Relaxed structures: MnGa3

In MnGa3, a fraction x of the Ga atoms was replaced by Al. Every composition used one cell of 16 atoms with 12 of these sites, and the atoms and the lattice relaxed.

MnAl3 (P42/mnm), spin-polarized, relaxed in PBEsol (VASP):
{"group": "P4_2/mnm", "cell": {"a": 6.198, "c": 6.612}, "sites": [["Al", "4c", 0, 0.5, 0], ["Al", "8j", 0.1646, 0.8354, 0.2454], ["Mn", "4f", 0.1381, 0.1381, 0]]}
